Relaxed structures: I4/mcm KInTe2(110) on Fd-3m Si(100)

3 cells of KInTe2(110) on 10 of Si(100), with [001] along [011]; the film is strained by +5.0% and +4.7% in the plane and −2.7% along its normal. The learned potential PET-MAD placed the film on the substrate, for up to three pairs of terminations. DFT then relaxed up to 6 Å on each side of the interface, with the rest of the substrate held and the rest of the film rigid, and the same atoms of each slab alone.

The interface (20 H, 24 In, 24 K, 170 Si and 48 Te atoms), relaxed in r2SCAN+rVV10:
286
Lattice="-7.6806 0 0 -3.8403 -19.2015 0 0 0 61.44" pbc="T T F"
H -9.598 -17.542 6.903
H -5.758 -17.542 6.903
H -9.598 -13.702 6.903
H -5.758 -13.702 6.903
H -9.598 -9.861 6.903
H -5.758 -9.861 6.903
H -5.758 -6.021 6.903
H -1.917 -6.021 6.903
H -5.758 -2.181 6.903
H -1.918 -2.181 6.903
H -9.606 -15.511 8.053
H -5.766 -15.511 8.053
H -9.606 -11.671 8.053
H -5.766 -11.671 8.053
H -5.766 -7.83 8.053
H -1.926 -7.83 8.053
H -5.766 -3.99 8.053
H -1.926 -3.99 8.053
H -5.766 -0.15 8.053
H -1.926 -0.15 8.053
Si -9.601 -16.978 8.277
Si -5.761 -16.978 8.277
Si -9.601 -13.138 8.277
Si -5.761 -13.138 8.277
Si -5.761 -9.298 8.277
Si -1.92 -9.298 8.277
Si -5.761 -5.457 8.277
Si -1.92 -5.457 8.277
Si -5.761 -1.617 8.277
Si -1.92 -1.617 8.277
Si -7.682 -17.306 9.568
Si -3.842 -17.306 9.568
Si -7.682 -13.466 9.568
Si -3.842 -13.466 9.568
Si -7.682 -9.625 9.568
Si -3.842 -9.625 9.568
Si -7.682 -5.785 9.568
Si -3.842 -5.785 9.568
Si -7.682 -1.945 9.568
Si -3.842 -1.945 9.568
Si -7.68 -15.384 10.924
Si -3.84 -15.384 10.924
Si -7.68 -11.543 10.924
Si -3.84 -11.543 10.924
Si -7.68 -7.703 10.924
Si -3.84 -7.703 10.924
Si -7.68 -3.863 10.924
Si -3.84 -3.863 10.924
Si -7.68 -0.022 10.924
Si -3.84 -0.022 10.924
Si -9.601 -19.199 12.28
Si -5.761 -19.199 12.28
Si -9.601 -15.359 12.28
Si -5.761 -15.359 12.28
Si -9.601 -11.519 12.28
Si -5.761 -11.519 12.28
Si -5.761 -7.679 12.28
Si -1.92 -7.679 12.28
Si -5.761 -3.838 12.28
Si -1.921 -3.838 12.28
Si -9.601 -17.281 13.635
Si -5.76 -17.281 13.635
Si -9.601 -13.441 13.635
Si -5.76 -13.441 13.635
Si -5.76 -9.601 13.635
Si -1.92 -9.601 13.635
Si -5.76 -5.76 13.635
Si -1.92 -5.76 13.635
Si -5.76 -1.92 13.635
Si -1.92 -1.92 13.635
Si -7.681 -17.281 14.992
Si -3.84 -17.281 14.992
Si -7.681 -13.441 14.992
Si -3.84 -13.441 14.992
Si -7.681 -9.601 14.992
Si -3.84 -9.601 14.992
Si -7.681 -5.76 14.992
Si -3.84 -5.76 14.992
Si -7.681 -1.92 14.992
Si -3.84 -1.92 14.992
Si -7.681 -15.361 16.35
Si -3.84 -15.361 16.35
Si -7.681 -11.521 16.35
Si -3.84 -11.521 16.35
Si -7.681 -7.681 16.35
Si -3.84 -7.681 16.35
Si -7.681 -3.84 16.35
Si -3.84 -3.84 16.35
Si -3.84 0 16.35
Si 0 0 16.35
Si -9.601 -15.361 17.708
Si -5.76 -15.361 17.708
Si -9.601 -11.521 17.708
Si -5.76 -11.521 17.708
Si -5.76 -7.681 17.708
Si -1.92 -7.681 17.708
Si -5.76 -3.84 17.708
Si -1.92 -3.84 17.708
Si -5.76 0 17.708
Si -1.92 0 17.708
Si -9.601 -17.281 19.066
Si -5.76 -17.281 19.066
Si -9.601 -13.441 19.066
Si -5.76 -13.441 19.066
Si -5.76 -9.601 19.066
Si -1.92 -9.601 19.066
Si -5.76 -5.76 19.066
Si -1.92 -5.76 19.066
Si -5.76 -1.92 19.066
Si -1.92 -1.92 19.066
Si -7.681 -17.281 20.424
Si -3.84 -17.281 20.424
Si -7.681 -13.441 20.424
Si -3.84 -13.441 20.424
Si -7.681 -9.601 20.424
Si -3.84 -9.601 20.424
Si -7.681 -5.76 20.424
Si -3.84 -5.76 20.424
Si -7.681 -1.92 20.424
Si -3.84 -1.92 20.424
Si -7.681 -15.361 21.781
Si -3.84 -15.361 21.781
Si -7.681 -11.521 21.781
Si -3.84 -11.521 21.781
Si -7.681 -7.681 21.781
Si -3.84 -7.681 21.781
Si -7.681 -3.84 21.781
Si -3.84 -3.84 21.781
Si -3.84 0 21.781
Si 0 0 21.781
Si -9.601 -15.361 23.139
Si -5.76 -15.361 23.139
Si -9.601 -11.521 23.139
Si -5.76 -11.521 23.139
Si -5.76 -7.681 23.139
Si -1.92 -7.681 23.139
Si -5.76 -3.84 23.139
Si -1.92 -3.84 23.139
Si -5.76 0 23.139
Si -1.92 0 23.139
Si -9.601 -17.281 24.497
Si -5.76 -17.281 24.497
Si -9.601 -13.441 24.497
Si -5.76 -13.441 24.497
Si -5.76 -9.601 24.497
Si -1.92 -9.601 24.497
Si -5.76 -5.76 24.497
Si -1.92 -5.76 24.497
Si -5.76 -1.92 24.497
Si -1.92 -1.92 24.497
Si -7.676 -17.337 25.842
Si -3.842 -1.911 25.802
Si -3.84 -17.227 25.861
Si -3.842 -13.522 25.866
Si -7.686 -13.369 25.86
Si -3.83 -9.648 25.863
Si -7.678 -9.5 25.864
Si -7.682 -5.837 25.868
Si -3.851 -5.73 25.867
Si -7.678 -1.92 25.913
Si -7.672 -15.364 27.096
Si -3.854 -19.11 27.227
Si -3.788 -11.626 27.191
Si -7.715 -11.388 27.198
Si -3.846 -7.69 27.171
Si -7.657 -3.939 27.2
Si -3.885 -3.753 27.2
Si -3.827 -0.078 27.228
Si -3.842 -15.379 27.36
Si -7.686 -7.671 27.405
Si -5.734 -11.463 28.49
Si -1.941 -3.888 28.516
Si -9.603 -19.177 28.592
Si -5.782 -19.046 28.639
Si -5.88 -15.516 28.635
Si -9.464 -15.319 28.603
Si -9.607 -11.439 28.631
Si -5.756 -3.939 28.631
Si -2.057 -7.763 28.694
Si -5.637 -7.603 28.697
Si -6.675 -13.43 29.346
Si -1.073 -1.895 29.398
Si -8.755 -17.272 29.735
Si -4.897 -9.643 29.75
Si -2.797 -5.726 29.745
Si -6.519 -1.947 29.658
Si -8.893 -13.373 29.826
Si -2.503 -9.655 30.093
Si -5.191 -5.715 30.108
Si -6.339 -17.288 30.17
K -3.956 -14.294 31.42
K -7.696 -7.705 31.468
K -3.763 -1.371 31.451
Te -5.707 -10.762 32.076
Te -2.04 -4.693 32.114
Te -9.672 -17.497 32.178
In -7.67 -17.263 34.147
Te -9.653 -12.894 34.101
Te -5.802 -2.545 34.099
Te -5.842 -15.117 34.197
In -7.785 -10.777 34.188
In -3.778 -10.706 34.172
In -7.661 -4.66 34.219
In -3.994 -4.733 34.185
Te -2.008 -0.241 34.227
In -4.049 -17.295 34.275
Te -1.912 -8.604 34.283
Te -5.856 -6.835 34.299
Te -9.664 -17.29 36.2
Te -5.786 -10.918 36.19
Te -1.992 -4.502 36.205
K -7.738 -14.101 37.158
K -3.899 -14.103 37.155
K -7.739 -7.702 37.155
K -3.898 -7.7 37.158
K -7.738 -1.3 37.158
K -3.899 -1.302 37.155
Te -5.821 -17.308 38.027
Te -9.661 -10.907 38.027
Te -5.821 -4.507 38.027
In -7.747 -17.298 40.125
In -3.892 -17.306 40.121
Te -9.668 -15.163 40.121
Te -5.812 -13.046 40.122
In -7.732 -10.906 40.121
In -3.907 -10.898 40.125
Te -5.828 -8.762 40.121
Te -1.971 -6.645 40.122
In -7.747 -4.497 40.125
In -3.892 -4.505 40.121
Te -1.988 -2.362 40.121
Te -5.812 -0.244 40.122
Te -5.819 -17.304 42.219
Te -9.66 -10.904 42.219
Te -5.819 -4.503 42.219
K -7.739 -14.103 43.085
K -3.898 -14.101 43.089
K -7.738 -7.7 43.089
K -3.899 -7.702 43.085
K -7.739 -1.302 43.085
K -3.898 -1.3 43.089
Te -9.661 -17.308 43.957
Te -5.821 -10.907 43.957
Te -1.98 -4.507 43.957
In -7.732 -17.306 46.051
In -3.907 -17.298 46.055
Te -5.828 -15.163 46.051
Te -9.652 -13.046 46.052
In -7.747 -10.898 46.055
In -3.892 -10.906 46.051
Te -1.987 -8.762 46.051
Te -5.812 -6.645 46.052
In -7.732 -4.505 46.051
In -3.907 -4.497 46.055
Te -5.828 -2.362 46.051
Te -1.972 -0.244 46.052
Te -9.66 -17.304 48.15
Te -5.82 -10.904 48.15
Te -1.979 -4.503 48.15
K -7.738 -14.101 49.019
K -3.899 -14.103 49.015
K -7.739 -7.702 49.015
K -3.898 -7.7 49.019
K -7.738 -1.3 49.019
K -3.899 -1.302 49.015
Te -5.817 -17.31 49.899
Te -9.657 -10.909 49.899
Te -5.817 -4.509 49.899
In -7.726 -17.343 51.996
In -3.908 -17.271 51.995
Te -9.639 -15.205 51.975
Te -5.834 -13.009 51.982
In -7.748 -10.87 51.995
In -3.886 -10.942 51.996
Te -5.798 -8.805 51.975
Te -1.994 -6.609 51.982
In -7.726 -4.542 51.996
In -3.908 -4.47 51.995
Te -1.958 -2.404 51.975
Te -5.834 -0.208 51.982
Te -5.817 -17.31 54.124
Te -9.657 -10.91 54.124
Te -5.817 -4.509 54.124
K -7.738 -14.114 54.552
K -3.898 -7.714 54.552
K -7.738 -1.313 54.552

The strained slab of I4/mcm KInTe2(110) alone (24 In, 24 K and 48 Te atoms), relaxed in r2SCAN+rVV10:
96
Lattice="-7.6806 0 0 -3.8403 -19.2015 0 0 0 36" pbc="T T F"
K -3.911 -14.104 6.537
K -7.751 -7.704 6.537
K -3.911 -1.303 6.537
Te -9.67 -17.3 6.963
Te -5.829 -10.9 6.963
Te -1.989 -4.499 6.963
In -7.761 -17.261 9.088
In -3.899 -17.333 9.086
Te -5.813 -15.196 9.112
Te -9.686 -12.998 9.105
In -7.739 -10.932 9.086
In -3.921 -10.86 9.088
Te -1.973 -8.796 9.112
Te -5.846 -6.598 9.105
In -7.761 -4.46 9.088
In -3.899 -4.532 9.086
Te -5.814 -2.395 9.112
Te -2.006 -0.197 9.105
Te -9.671 -17.3 11.182
Te -5.83 -10.899 11.182
Te -1.99 -4.499 11.182
K -7.754 -14.089 12.07
K -3.915 -14.091 12.066
K -7.755 -7.69 12.066
K -3.914 -7.688 12.07
K -7.754 -1.288 12.07
K -3.915 -1.29 12.066
Te -5.836 -17.296 12.938
Te -9.677 -10.895 12.938
Te -5.836 -4.495 12.938
In -7.763 -17.287 15.037
In -3.907 -17.294 15.033
Te -9.684 -15.151 15.032
Te -5.828 -13.034 15.033
In -7.748 -10.894 15.033
In -3.923 -10.886 15.037
Te -5.844 -8.751 15.032
Te -1.987 -6.633 15.033
In -7.763 -4.486 15.037
In -3.907 -4.494 15.033
Te -2.003 -2.35 15.032
Te -5.828 -0.233 15.033
Te -5.835 -17.293 17.131
Te -9.676 -10.892 17.131
Te -5.835 -4.492 17.131
K -7.755 -14.091 17.996
K -3.914 -14.089 18
K -7.754 -7.688 18
K -3.915 -7.69 17.996
K -7.755 -1.29 17.996
K -3.914 -1.288 18
Te -9.677 -17.296 18.868
Te -5.836 -10.895 18.868
Te -1.996 -4.495 18.868
In -7.748 -17.294 20.963
In -3.923 -17.287 20.967
Te -5.844 -15.151 20.962
Te -9.668 -13.034 20.963
In -7.763 -10.886 20.967
In -3.907 -10.894 20.963
Te -2.003 -8.751 20.962
Te -5.828 -6.633 20.963
In -7.748 -4.494 20.963
In -3.923 -4.486 20.967
Te -5.844 -2.35 20.962
Te -1.987 -0.233 20.963
Te -9.676 -17.293 23.061
Te -5.835 -10.892 23.061
Te -1.995 -4.492 23.061
K -7.754 -14.089 23.93
K -3.915 -14.091 23.926
K -7.755 -7.69 23.926
K -3.914 -7.688 23.93
K -7.754 -1.288 23.93
K -3.915 -1.29 23.926
Te -5.833 -17.298 24.81
Te -9.673 -10.898 24.81
Te -5.833 -4.497 24.81
In -7.742 -17.331 26.908
In -3.924 -17.259 26.907
Te -9.654 -15.194 26.887
Te -5.85 -12.997 26.894
In -7.764 -10.858 26.907
In -3.902 -10.931 26.908
Te -5.814 -8.793 26.887
Te -2.01 -6.597 26.894
In -7.742 -4.53 26.908
In -3.924 -4.458 26.907
Te -1.974 -2.393 26.887
Te -5.85 -0.196 26.894
Te -5.833 -17.298 29.036
Te -9.673 -10.898 29.036
Te -5.833 -4.497 29.036
K -7.754 -14.102 29.463
K -3.914 -7.702 29.463
K -7.754 -1.301 29.463
